Relaxed point defects in BaW2TeO9 (Pnma)

Each is one defect in a periodic cell, named by the atoms that it adds and removes. Nearby atoms may have rearranged, and its site needn't be the most stable one. Unless it was free, the lattice is the bulk crystal's, which may come from another functional.

Te in place of one Ba atom (Ba7O72Te9W16, charge +4), loosely relaxed in r2SCAN:
104
Lattice="0 11.188 0 0 5.594 -9.883 -14.0329 0 0" pbc="T T T"
O -10.374 10.986 -9.551
O -10.306 14.173 -9.616
W -4.675 12.606 -9.364
W -4.807 6.942 -9.342
Ba -12.537 12.607 -9.315
O -8.054 15.603 -9.236
O -8.15 9.545 -9.15
O -13.152 15.374 -8.978
O -13.12 9.819 -8.943
O -5.898 11.161 -8.305
O -5.718 13.984 -8.252
O -5.698 5.569 -8.228
O -5.881 8.34 -8.151
O -1.187 5.559 -8.009
O -1.113 8.449 -7.976
O -1.096 11.165 -7.978
Te -8.9 12.558 -7.974
O -1.168 14.014 -7.989
O -3.529 7.179 -7.855
Te -8.863 7.005 -7.759
O -3.544 12.39 -7.778
W -6.782 9.79 -7.552
W -6.722 15.349 -7.576
W -13.729 4.225 -7.309
W -13.676 9.773 -7.266
O -10.58 12.656 -7.182
Te -1.828 7.013 -6.989
O -8.134 14.025 -6.99
O -8.232 11.151 -6.895
Te -1.805 12.571 -6.937
O -8.008 5.61 -6.805
O -10.44 6.909 -6.784
O -8.139 8.383 -6.704
O -12.789 5.627 -6.633
O -12.72 8.378 -6.617
O -12.77 11.204 -6.617
O -12.826 14 -6.631
O -6.115 4.142 -5.923
O -6.148 9.855 -5.899
O -0.917 4.283 -5.627
O -0.866 9.729 -5.58
W -11.635 12.595 -5.454
W -11.861 6.976 -5.414
Ba -5.477 7.046 -5.442
Ba -5.361 12.549 -5.422
O -3.305 5.528 -5.158
O -3.248 8.458 -5.224
O -3.137 11.159 -5.174
O -3.17 14.021 -5.159
O -10.734 11.254 -4.757
O -10.784 2.779 -4.74
W -2.326 4.232 -4.498
O -11.099 5.6 -4.461
O -11.07 8.356 -4.473
W -2.333 9.755 -4.483
Ba -8.567 4.198 -4.396
O -13.332 7.003 -4.387
Ba -8.536 9.785 -4.36
O -13.045 12.572 -4.261
O -7.705 12.736 -4.021
O -7.82 6.832 -3.83
O -1.1 2.855 -3.247
O -1.288 5.589 -3.231
O -1.312 8.404 -3.189
O -1.144 11.142 -3.204
Te -12.089 4.296 -3.112
Te -12.087 9.667 -3.14
O -5.967 8.373 -3
O -5.887 11.218 -3.005
O -3.471 9.791 -2.772
O -5.782 2.824 -2.674
O -3.296 4.14 -2.672
W -0.232 12.588 -2.685
O -5.876 5.513 -2.596
W -0.36 6.993 -2.611
W -7.332 1.431 -2.281
O -10.413 4.323 -2.268
O -10.426 9.683 -2.292
W -7.353 6.981 -2.119
O -12.855 8.338 -2.052
O -12.856 5.641 -2.042
Te -5.169 9.786 -2.002
O -12.602 2.632 -1.818
Te -4.864 4.174 -1.767
O -8.34 11.207 -1.804
O -12.62 11.335 -1.83
O -8.314 2.822 -1.704
O -8.319 8.428 -1.591
O -8.322 5.626 -1.404
O -0.71 1.423 -0.956
O -0.825 6.966 -0.898
O -6.254 1.276 -0.563
O -6.141 7.188 -0.568
W -9.427 9.833 -0.558
Ba -1.504 9.875 -0.58
Ba -1.436 4.121 -0.506
W -9.477 4.155 -0.508
O -4.113 5.493 -0.49
Te -12.051 1.374 -0.365
O -4.225 2.981 -0.398
O -3.767 0.253 -0.315
O -3.652 8.187 -0.226
O -10.48 0.112 -0.114
O -10.517 2.671 -0.098

Te in place of one Ba atom (Ba7O72Te9W16, charge +2), loosely relaxed in r2SCAN:
104
Lattice="0 11.188 0 0 5.594 -9.883 -14.0329 0 0" pbc="T T T"
O -10.361 10.996 -9.654
O -10.361 14.166 -9.658
W -4.631 6.995 -9.413
W -4.557 12.588 -9.387
Ba -12.541 12.586 -9.274
O -8.139 9.575 -9.152
O -8.141 15.591 -9.154
O -13.18 9.832 -8.928
O -13.181 15.352 -8.93
O -5.858 11.198 -8.304
O -5.849 13.998 -8.316
O -5.817 5.617 -8.222
O -5.799 8.392 -8.238
O -1.194 5.54 -7.936
O -1.193 8.453 -7.941
O -1.172 11.174 -7.935
Te -8.877 12.582 -7.916
O -1.168 14.011 -7.931
Te -8.861 6.993 -7.759
O -3.578 7 -7.697
W -6.722 9.795 -7.603
O -3.595 12.597 -7.628
W -6.727 15.385 -7.604
W -13.76 4.216 -7.26
W -13.758 9.773 -7.258
O -10.602 12.584 -7.175
O -10.495 7.012 -6.855
Te -1.855 6.998 -6.919
O -8.198 11.151 -6.886
Te -1.848 12.589 -6.871
O -8.189 14.01 -6.889
O -8.116 5.6 -6.743
O -8.087 8.368 -6.742
O -12.801 5.624 -6.607
O -12.803 8.379 -6.6
O -12.83 11.198 -6.6
O -12.822 13.991 -6.602
O -6.123 4.15 -5.937
O -6.116 9.834 -5.937
O -0.909 4.236 -5.542
Ba -5.503 6.991 -5.487
O -0.918 9.754 -5.546
W -11.662 12.586 -5.454
Ba -5.427 12.589 -5.462
W -11.86 6.983 -5.43
O -3.272 5.543 -5.194
O -3.278 8.446 -5.186
O -3.208 11.152 -5.112
O -3.203 14.027 -5.106
O -10.776 2.75 -4.749
O -10.784 11.231 -4.74
O -11.062 5.615 -4.515
O -11.072 8.377 -4.506
Ba -8.516 4.184 -4.402
W -2.376 4.239 -4.44
O -13.313 6.992 -4.36
Ba -8.513 9.802 -4.404
W -2.38 9.754 -4.441
O -13.078 12.596 -4.253
O -7.813 12.589 -4.016
O -7.991 6.995 -3.836
O -1.164 2.844 -3.161
O -1.294 5.589 -3.177
O -1.296 8.402 -3.178
Te -12.061 9.67 -3.152
O -1.161 11.143 -3.166
Te -12.075 4.295 -3.124
O -5.844 2.783 -3.023
O -5.989 5.584 -3.025
O -5.984 8.399 -3.022
O -5.851 11.199 -3.023
O -3.473 4.249 -2.723
O -3.473 9.753 -2.721
W -0.239 12.588 -2.661
W -0.339 6.997 -2.597
W -7.285 1.398 -2.309
O -10.383 4.309 -2.325
O -10.381 9.674 -2.327
W -7.31 6.992 -2.195
Te -5.18 4.202 -1.963
O -12.825 5.639 -2.039
O -12.819 8.341 -2.047
Te -5.181 9.783 -1.961
O -12.564 11.366 -1.859
O -12.594 2.663 -1.84
O -8.246 2.82 -1.729
O -8.254 11.173 -1.726
O -8.258 5.582 -1.479
O -8.255 8.405 -1.48
O -0.633 1.391 -0.915
O -0.777 6.997 -0.877
O -6.105 1.399 -0.666
O -5.992 6.99 -0.709
W -9.408 4.18 -0.562
W -9.412 9.799 -0.561
Ba -1.508 4.129 -0.533
Ba -1.512 9.858 -0.534
Te -11.995 1.396 -0.378
O -3.773 2.739 -0.271
O -3.785 11.232 -0.251
O -10.469 0.108 -0.156
O -10.463 2.676 -0.174
O -3.688 5.639 -0.179
O -3.683 8.336 -0.198

Te in place of one Ba atom (Ba7O72Te9W16, charge +1, atomic moments summing to 0.7 μB), loosely relaxed in r2SCAN:
104
Lattice="0 11.188 0 0 5.594 -9.883 -14.0329 0 0" pbc="T T T"
O -10.395 5.581 -9.828
O -10.385 8.396 -9.813
O -10.319 11.115 -9.692
O -10.319 14.053 -9.695
W -4.626 6.995 -9.404
W -4.563 12.591 -9.39
Ba -12.556 12.586 -9.265
O -8.071 9.696 -9.162
O -8.076 15.477 -9.167
O -13.166 9.851 -8.923
O -13.164 15.331 -8.922
O -5.835 11.213 -8.271
O -5.821 13.995 -8.286
O -5.809 5.618 -8.205
O -5.783 8.403 -8.223
O -1.179 8.448 -7.952
O -1.177 5.545 -7.948
O -1.169 11.173 -7.941
Te -8.87 12.582 -7.889
O -1.166 14.009 -7.94
Te -8.855 6.991 -7.79
O -3.561 6.997 -7.698
W -6.716 9.806 -7.594
O -3.593 12.595 -7.635
W -6.721 15.379 -7.591
W -13.739 4.223 -7.252
W -13.739 9.766 -7.253
O -10.598 12.589 -7.163
O -10.49 7.012 -6.903
Te -1.832 6.997 -6.924
Te -1.845 12.59 -6.882
O -8.173 14 -6.85
O -8.13 5.585 -6.771
O -8.094 8.376 -6.771
O -8.188 11.159 -6.845
O -12.782 5.606 -6.584
O -12.788 8.388 -6.581
O -12.83 11.202 -6.596
O -12.828 13.98 -6.593
O -6.133 4.154 -5.914
O -6.131 9.834 -5.916
O -0.932 4.239 -5.57
O -0.934 9.753 -5.572
Ba -5.503 6.996 -5.514
Ba -5.451 12.589 -5.463
W -11.775 6.988 -5.404
W -11.68 12.585 -5.436
O -3.285 5.556 -5.179
O -3.284 8.434 -5.175
O -3.237 11.14 -5.148
O -3.236 14.04 -5.146
O -10.791 2.75 -4.73
O -10.791 11.233 -4.729
W -2.389 4.232 -4.46
O -10.963 5.63 -4.539
O -10.98 8.365 -4.529
W -2.388 9.761 -4.46
Ba -8.55 4.191 -4.385
Ba -8.546 9.793 -4.389
O -13.249 6.99 -4.33
O -13.095 12.586 -4.258
O -7.842 12.59 -3.981
O -7.923 6.993 -3.911
O -1.213 2.841 -3.24
O -1.285 5.585 -3.206
O -1.284 8.404 -3.207
O -1.208 11.144 -3.238
Te -12.139 4.265 -3.092
Te -12.128 9.706 -3.111
O -5.862 2.785 -3.008
O -5.924 5.595 -3.04
O -5.93 8.399 -3.046
O -5.862 11.207 -3.006
O -3.464 4.213 -2.723
O -3.465 9.781 -2.723
W -0.32 12.59 -2.667
W -0.333 6.996 -2.617
W -7.305 1.399 -2.276
O -10.452 4.207 -2.264
W -7.281 6.989 -2.253
O -10.447 9.769 -2.272
Te -5.17 4.201 -1.961
O -12.851 5.629 -2.001
O -12.845 8.352 -2.008
Te -5.172 9.784 -1.963
O -12.797 2.752 -1.895
O -12.78 11.242 -1.892
O -8.261 2.817 -1.686
O -8.264 11.172 -1.687
O -8.242 5.582 -1.581
O -8.243 8.405 -1.584
O -0.835 1.396 -0.972
O -0.802 6.995 -0.901
O -6.004 7 -0.708
O -6.107 1.403 -0.646
Te -11.786 1.382 -0.544
Ba -1.488 4.137 -0.539
W -9.4 4.231 -0.532
W -9.395 9.74 -0.541
Ba -1.489 9.853 -0.539
O -3.77 2.74 -0.266
O -3.694 5.641 -0.186
O -3.68 8.337 -0.199
O -3.784 11.231 -0.247

Te in place of one W atom (Ba8O72Te9W15, charge -2), loosely relaxed in r2SCAN:
104
Lattice="0 11.188 0 0 5.594 -9.883 -14.0329 0 0" pbc="T T T"
O -10.289 11.131 -9.714
O -10.295 14.042 -9.703
O -10.208 5.559 -9.613
O -10.221 8.424 -9.622
W -4.583 6.992 -9.402
Ba -12.506 12.583 -9.354
W -4.647 12.587 -9.411
Ba -12.455 6.987 -9.226
O -7.933 9.826 -9.245
O -7.928 15.336 -9.25
O -13.241 9.837 -8.993
O -13.24 15.336 -8.988
O -5.753 5.593 -8.238
O -5.745 8.395 -8.242
O -5.803 11.217 -8.241
O -5.8 13.958 -8.24
Te -8.734 6.992 -8.052
O -1.192 5.578 -8.003
O -1.229 8.432 -8.011
O -1.251 11.183 -8.004
O -1.268 14.003 -8.01
Te -8.852 12.582 -7.922
O -3.636 12.586 -7.661
O -3.58 6.987 -7.646
W -6.716 9.78 -7.614
W -6.719 15.392 -7.614
W -13.787 4.136 -7.283
O -10.395 7.002 -7.307
W -13.792 9.833 -7.289
O -10.588 12.58 -7.225
O -8.113 5.56 -6.916
Te -1.827 7 -6.936
O -8.095 8.412 -6.911
Te -1.899 12.592 -6.929
O -8.161 13.986 -6.851
O -8.162 11.178 -6.848
O -12.874 5.512 -6.678
O -12.916 8.421 -6.711
O -12.83 11.236 -6.673
O -12.851 13.893 -6.69
O -6.147 4.173 -5.92
O -6.139 9.809 -5.921
O -0.966 4.139 -5.622
O -0.965 9.836 -5.619
Ba -5.456 6.99 -5.515
W -11.674 12.581 -5.468
Ba -5.522 12.585 -5.538
Te -11.527 6.995 -5.183
O -3.25 5.519 -5.125
O -3.252 8.465 -5.121
O -3.284 11.161 -5.142
O -3.287 14.011 -5.135
O -10.77 2.76 -4.826
O -10.756 11.232 -4.808
Ba -8.573 4.203 -4.396
W -2.371 4.156 -4.44
Ba -8.567 9.78 -4.394
W -2.37 9.83 -4.44
O -13.067 12.583 -4.289
O -13.211 6.997 -4.191
O -10.796 5.602 -4.132
O -10.795 8.392 -4.137
O -7.81 6.994 -4.03
O -7.874 12.588 -3.982
O -1.202 2.805 -3.255
O -1.204 11.179 -3.256
O -1.286 5.565 -3.216
O -1.289 8.421 -3.21
O -5.864 2.785 -3.059
O -5.859 11.206 -3.06
Te -12.164 4.213 -3.007
O -5.846 5.602 -3.043
O -5.854 8.39 -3.041
Te -12.163 9.769 -3.007
O -3.456 4.154 -2.703
W -0.317 6.994 -2.662
O -3.457 9.834 -2.703
W -0.24 12.586 -2.572
W -7.28 1.396 -2.296
W -7.31 6.99 -2.315
O -10.478 4.014 -2.16
O -10.481 9.965 -2.152
Te -5.177 4.184 -1.977
Te -5.177 9.804 -1.976
O -12.891 2.753 -1.89
O -12.89 5.57 -1.898
O -12.889 8.412 -1.895
O -12.891 11.23 -1.892
O -8.204 2.806 -1.662
O -8.26 5.574 -1.731
O -8.268 8.398 -1.725
O -8.201 11.169 -1.668
O -0.907 1.396 -0.923
O -0.798 6.99 -0.921
O -6.023 1.397 -0.693
O -6.094 6.993 -0.698
Ba -1.492 4.219 -0.628
Ba -1.492 9.764 -0.624
W -9.407 4.181 -0.506
W -9.407 9.796 -0.502
O -3.705 2.744 -0.217
O -3.768 5.645 -0.233
O -3.766 8.339 -0.235
O -3.708 11.235 -0.212

Te in place of one W atom (Ba8O72Te9W15, charge -1, atomic moments summing to 0.9 μB), loosely relaxed in r2SCAN:
104
Lattice="0 11.188 0 0 5.594 -9.883 -14.0329 0 0" pbc="T T T"
O -10.303 11.129 -9.711
O -10.308 14.043 -9.705
O -10.244 5.555 -9.63
O -10.249 8.428 -9.623
W -4.595 6.992 -9.401
W -4.631 12.587 -9.407
Ba -12.499 6.988 -9.292
Ba -12.513 12.584 -9.346
O -7.956 9.818 -9.234
O -7.955 15.344 -9.236
O -13.217 9.809 -8.948
O -13.217 15.365 -8.944
O -5.779 5.6 -8.234
O -5.775 8.385 -8.236
O -5.794 11.209 -8.227
O -5.79 13.965 -8.228
O -1.155 5.591 -7.975
Te -8.8 6.989 -7.976
O -1.185 8.418 -7.983
O -1.188 11.182 -7.977
O -1.207 14.007 -7.985
Te -8.858 12.583 -7.918
O -3.596 12.585 -7.665
O -3.579 6.988 -7.647
W -6.726 9.786 -7.615
W -6.726 15.385 -7.614
W -13.765 4.162 -7.243
O -10.503 6.984 -7.212
W -13.767 9.81 -7.247
O -10.595 12.582 -7.209
O -8.147 5.565 -6.888
Te -1.839 7 -6.914
O -8.142 8.408 -6.886
Te -1.871 12.592 -6.913
O -8.168 11.177 -6.85
O -8.164 13.985 -6.85
O -12.847 8.388 -6.652
O -12.836 13.922 -6.653
O -12.81 5.545 -6.619
O -12.81 11.208 -6.634
O -6.163 4.186 -5.918
O -6.162 9.793 -5.919
O -0.952 4.174 -5.611
O -0.95 9.804 -5.609
Ba -5.472 6.99 -5.509
Ba -5.513 12.584 -5.528
W -11.646 12.584 -5.448
Te -11.614 6.991 -5.323
O -3.269 11.151 -5.154
O -3.258 5.531 -5.133
O -3.259 8.455 -5.13
O -3.272 14.023 -5.149
O -10.753 2.758 -4.793
O -10.737 11.244 -4.772
Ba -8.559 4.215 -4.389
W -2.38 4.174 -4.439
O -10.818 5.6 -4.369
O -10.826 8.402 -4.391
Ba -8.555 9.768 -4.387
W -2.379 9.813 -4.44
O -13.238 6.99 -4.279
O -13.058 12.584 -4.279
O -7.814 6.992 -4.009
O -7.871 12.587 -3.983
O -1.204 2.806 -3.268
O -1.205 11.18 -3.268
O -1.273 5.565 -3.219
O -1.272 8.422 -3.218
O -5.868 2.787 -3.055
O -5.861 11.204 -3.056
Te -12.174 4.2 -3.015
O -5.844 5.603 -3.033
O -5.852 8.388 -3.033
Te -12.174 9.787 -3.016
O -3.45 4.156 -2.709
W -0.3 6.994 -2.675
O -3.451 9.83 -2.71
W -0.254 12.587 -2.607
W -7.292 1.396 -2.295
W -7.304 6.989 -2.297
O -10.469 4.087 -2.201
O -10.47 9.889 -2.201
Te -5.175 4.182 -1.974
Te -5.175 9.805 -1.974
O -12.886 2.768 -1.895
O -12.868 5.593 -1.932
O -12.867 8.391 -1.934
O -12.886 11.216 -1.896
O -8.223 2.803 -1.662
O -8.253 5.575 -1.708
O -8.26 8.397 -1.705
O -8.218 11.17 -1.668
O -0.886 1.397 -0.941
O -0.792 6.992 -0.942
O -6.031 1.398 -0.692
O -6.082 6.994 -0.682
Ba -1.495 4.215 -0.607
Ba -1.494 9.77 -0.606
W -9.418 4.181 -0.503
W -9.417 9.795 -0.503
O -3.711 2.745 -0.207
O -3.756 5.644 -0.23
O -3.752 8.338 -0.232
O -3.715 11.236 -0.206

W in place of one O atom (Ba8O71Te8W17, charge +2, atomic moments summing to 1.8 μB), loosely relaxed in r2SCAN:
104
Lattice="0 11.188 0 0 5.594 -9.883 -14.0329 0 0" pbc="T T T"
O -10.284 13.814 -9.865
Ba -12.578 7.074 -9.454
O -10.051 8.398 -9.457
O -10.286 11.051 -9.544
W -4.627 7.004 -9.372
W -4.654 12.608 -9.365
O -7.847 9.9 -9.271
Ba -12.499 12.505 -9.346
O -7.97 15.131 -9.184
O -10.339 16.338 -9.108
O -13.328 15.103 -9.04
O -13.207 9.754 -8.933
Te -8.805 7.308 -8.401
O -5.909 5.68 -8.187
O -5.705 8.449 -8.153
O -5.822 11.297 -8.134
O -5.712 14.057 -8.124
O -0.936 5.669 -8.027
O -1.157 8.413 -7.963
O -1.068 11.2 -7.934
O -1.329 14.065 -7.876
Te -8.827 12.574 -7.84
O -3.521 6.855 -7.683
O -3.569 12.489 -7.644
W -6.689 9.829 -7.539
W -6.767 15.405 -7.549
W -13.802 9.84 -7.254
W -13.783 15.267 -7.333
W -10.376 5.552 -7.144
O -10.588 12.697 -7.146
O -12.367 5.29 -7.027
O -8.447 5.296 -6.981
O -8.217 8.51 -7.036
Te -1.805 6.972 -6.929
O -8.209 11.123 -6.814
Te -1.901 12.6 -6.822
O -12.758 8.268 -6.682
O -8.053 13.866 -6.71
O -12.704 11.08 -6.6
O -12.951 13.817 -6.631
O -6.236 4.315 -5.845
O -6.174 9.796 -5.837
O -0.854 4.402 -5.642
O -0.918 9.784 -5.611
Ba -5.478 7.008 -5.518
Ba -5.503 12.653 -5.465
W -11.718 7.234 -5.449
W -11.625 12.589 -5.425
O -3.123 14.09 -5.346
O -10.621 5.691 -5.162
O -3.245 8.43 -5.213
O -3.277 11.121 -5.196
O -3.27 5.589 -5.148
O -10.834 2.81 -4.726
O -10.74 8.427 -4.652
O -10.681 11.287 -4.747
W -2.339 4.26 -4.507
W -2.412 9.777 -4.47
Ba -8.487 4.118 -4.264
O -13.071 6.711 -4.335
Ba -8.49 9.831 -4.345
O -13.064 12.475 -4.248
O -7.867 6.982 -3.983
O -7.927 12.518 -3.88
O -1.194 2.845 -3.388
O -1.169 8.41 -3.327
O -1.31 11.205 -3.297
O -1.274 5.6 -3.238
O -5.928 2.792 -3.074
Te -12.194 4.211 -2.953
O -5.899 5.599 -2.961
O -5.869 8.385 -3.041
Te -12.205 9.873 -2.915
O -5.933 11.18 -2.922
O -3.461 4.122 -2.816
O -3.472 9.757 -2.76
W -0.343 12.604 -2.713
W -0.283 6.997 -2.65
W -7.257 7.047 -2.317
W -7.344 1.39 -2.195
O -10.512 4.16 -2.111
O -10.538 10.036 -2.057
O -12.878 2.752 -1.976
Te -5.162 4.14 -1.993
O -12.792 8.295 -2.04
O -12.958 5.555 -1.858
Te -5.169 9.763 -1.924
O -13.06 11.142 -1.81
O -8.256 2.87 -1.651
O -8.275 8.5 -1.725
O -8.348 5.667 -1.63
O -8.333 11.281 -1.417
O -0.919 1.497 -1.024
O -0.863 7.056 -0.975
O -6.059 1.53 -0.649
Ba -1.572 4.249 -0.59
O -6.122 7.083 -0.622
Ba -1.581 9.844 -0.601
W -9.253 4.353 -0.539
W -9.364 9.622 -0.482
O -3.85 11.223 -0.27
O -3.835 5.656 -0.237
O -3.738 8.338 -0.177
O -3.685 2.727 -0.146

W in place of one O atom (Ba8O71Te8W17, charge +4), loosely relaxed in r2SCAN:
104
Lattice="0 11.188 0 0 5.594 -9.883 -14.0329 0 0" pbc="T T T"
O -10.257 13.803 -9.87
O -10.334 11.044 -9.569
O -10.015 8.356 -9.477
W -4.627 6.987 -9.375
Ba -12.664 7.115 -9.446
W -4.609 12.586 -9.363
O -7.884 9.921 -9.257
Ba -12.542 12.538 -9.332
O -8.02 15.183 -9.151
O -10.434 5.142 -9.047
O -13.3 15.152 -9.029
O -13.179 9.795 -8.932
Te -8.7 7.297 -8.466
O -5.694 8.478 -8.204
O -5.675 14.091 -8.176
O -5.978 5.708 -8.137
O -5.822 11.324 -8.108
O -0.91 5.711 -8.011
O -1.153 8.442 -8.01
O -1.077 11.221 -7.897
O -1.309 14.126 -7.852
Te -8.818 12.535 -7.815
O -3.521 6.893 -7.704
O -3.551 12.539 -7.649
W -6.67 9.838 -7.543
W -6.739 15.367 -7.533
W -13.84 9.914 -7.279
W -13.759 15.309 -7.329
W -10.305 5.558 -7.215
O -8.194 8.456 -7.061
O -10.577 12.685 -7.14
O -12.34 5.375 -7.003
O -8.499 5.217 -6.875
Te -1.798 7.027 -6.943
O -8.214 11.081 -6.791
Te -1.917 12.692 -6.759
O -12.777 8.262 -6.724
O -7.995 13.824 -6.717
O -12.717 11.106 -6.577
O -12.917 13.878 -6.629
O -6.21 4.279 -5.837
O -6.167 9.765 -5.844
O -0.833 4.433 -5.633
O -0.912 9.729 -5.61
Ba -5.47 7.001 -5.532
W -11.786 7.226 -5.522
W -11.616 12.595 -5.41
Ba -5.479 12.614 -5.425
O -3.084 14.12 -5.418
O -10.569 5.726 -5.277
O -3.288 8.466 -5.219
O -3.21 11.162 -5.235
O -3.248 5.617 -5.14
O -10.821 2.825 -4.737
O -10.825 8.414 -4.7
O -10.674 11.303 -4.713
W -2.312 4.29 -4.515
W -2.405 9.782 -4.485
O -13.077 6.723 -4.353
Ba -8.519 9.793 -4.376
Ba -8.494 4.084 -4.255
O -13.054 12.507 -4.241
O -7.858 6.981 -3.945
O -7.942 12.505 -3.855
O -1.234 2.809 -3.421
O -1.217 8.37 -3.336
O -1.275 11.166 -3.301
O -1.249 5.559 -3.225
O -5.903 2.736 -3.046
O -5.864 8.325 -3.005
Te -12.198 4.229 -2.943
O -5.948 5.561 -2.921
Te -12.217 9.894 -2.917
O -6.014 11.118 -2.902
O -3.481 4.121 -2.844
O -3.492 9.805 -2.78
W -0.355 12.599 -2.726
W -0.294 6.998 -2.643
W -7.207 6.975 -2.295
W -7.364 1.376 -2.174
O -10.501 4.132 -2.093
O -12.931 2.804 -1.966
Te -5.136 4.077 -1.964
O -12.838 8.328 -2.045
O -10.547 10.008 -2.021
O -12.916 5.601 -1.862
Te -5.16 9.741 -1.909
O -13.035 11.176 -1.813
O -8.207 2.904 -1.654
O -8.233 8.518 -1.713
O -8.349 5.706 -1.599
O -8.395 11.313 -1.366
O -0.94 1.486 -1.041
O -0.878 7.044 -0.973
O -6.082 1.472 -0.633
Ba -1.564 4.23 -0.605
O -6.113 7.058 -0.605
Ba -1.576 9.854 -0.603
W -9.306 4.331 -0.509
W -9.327 9.553 -0.538
O -3.703 2.671 -0.252
O -3.838 5.601 -0.212
O -3.707 8.284 -0.242
O -3.885 11.16 -0.218

W in place of one O atom (Ba8O71Te8W17, charge +6), loosely relaxed in r2SCAN:
104
Lattice="0 11.188 0 0 5.594 -9.883 -14.0329 0 0" pbc="T T T"
O -9.998 8.29 -9.461
O -10.284 10.965 -9.529
W -4.662 6.953 -9.367
Ba -12.683 7.214 -9.439
W -4.57 12.545 -9.36
O -7.824 9.768 -9.309
Ba -12.483 12.584 -9.318
O -8.014 15.038 -9.196
O -10.447 16.237 -9.12
O -13.253 15.26 -8.975
O -13.196 9.871 -8.881
Te -8.623 7.251 -8.58
O -6.156 5.695 -8.152
O -5.636 8.461 -8.178
O -5.539 14.129 -8.243
O -5.854 11.32 -8.078
O -1.191 8.526 -7.978
O -0.793 5.846 -7.947
Te -8.821 12.459 -7.867
O -1.155 11.28 -7.827
O -1.339 14.281 -7.78
O -3.503 6.802 -7.724
W -6.68 9.807 -7.566
O -3.552 12.57 -7.6
W -6.73 15.246 -7.598
W -10.321 5.383 -7.359
W -13.851 4.149 -7.319
W -13.926 10.075 -7.267
O -10.556 12.757 -7.162
O -8.152 8.302 -7.103
O -8.747 4.729 -6.901
O -12.219 5.502 -6.887
Te -1.815 7.106 -6.919
O -8.34 10.914 -6.911
O -7.805 13.602 -6.759
O -12.773 8.336 -6.741
Te -2.007 12.81 -6.596
O -12.911 14 -6.588
O -12.771 11.238 -6.544
O -6.252 4.257 -5.893
O -10.27 6.611 -5.856
O -6.245 9.741 -5.845
O -0.845 4.548 -5.577
Ba -5.475 6.983 -5.601
W -11.959 7.363 -5.473
O -0.854 9.673 -5.549
O -3.085 14.213 -5.472
Ba -5.475 12.511 -5.388
W -11.596 12.698 -5.408
O -3.328 8.594 -5.288
O -3.04 11.283 -5.223
O -3.251 5.695 -4.976
O -10.797 2.985 -4.84
O -10.63 11.422 -4.725
O -11.184 8.552 -4.459
Ba -8.647 9.662 -4.49
W -2.369 9.795 -4.467
W -2.295 4.354 -4.442
O -13.169 6.713 -4.342
Ba -8.404 3.936 -4.233
O -12.974 12.638 -4.168
O -7.807 6.836 -3.968
O -7.929 12.377 -3.862
O -1.267 2.75 -3.497
O -1.332 8.313 -3.322
O -1.162 11.11 -3.259
O -5.922 2.679 -3.057
O -1.221 5.515 -3.11
O -5.822 8.239 -3.036
Te -12.228 4.282 -2.889
O -5.878 5.47 -2.886
Te -12.249 10.022 -2.887
O -3.463 4.019 -2.813
O -3.49 9.85 -2.804
O -5.99 11.065 -2.82
W -0.351 12.622 -2.705
W -0.332 7.034 -2.56
W -7.087 6.866 -2.351
W -7.369 1.288 -2.179
O -10.526 4.1 -2.06
O -12.948 8.442 -2.069
O -10.535 9.989 -2.051
O -13.067 2.946 -1.893
Te -5.106 3.947 -1.921
Te -5.131 9.66 -1.888
O -12.858 5.723 -1.848
O -8.184 8.46 -1.831
O -8.26 2.809 -1.697
O -12.979 11.314 -1.72
O -8.295 5.65 -1.579
O -8.381 11.246 -1.324
O -0.995 1.522 -1.045
O -0.894 7.082 -0.893
W -9.25 9.421 -0.681
O -6.112 1.522 -0.615
Ba -1.577 4.228 -0.562
O -6.07 7.042 -0.606
Ba -1.589 9.926 -0.583
W -9.268 4.298 -0.544
O -3.683 2.572 -0.272
O -3.613 8.171 -0.285
O -4.011 11.07 -0.208
O -3.869 5.495 -0.148
O -10.235 8.119 -0.123
